Relaxed surfaces of Ti3N2Ag2 (R-3m)

Miller indices refer to the conventional cell with roughly a = 3.0 Å, c = 34.4 Å. A slab's termination, or an adsorbate's site, needn't be the most stable one. Unless it was free, the lattice is the bulk crystal's, which may come from another functional.

A (0001) slab (2 Ag, 2 N and 3 Ti atoms), relaxed in r2SCAN:
7
Lattice="3.0121 0 0 -1.5061 2.6086 0 0 0 23.9503" pbc="T T F"
Ag 0 0 7.381
Ti 0 1.739 9.65
N 1.506 0.87 10.718
Ti 0 0 11.975
N 0 1.739 13.232
Ti 1.506 0.87 14.301
Ag 0 0 16.569
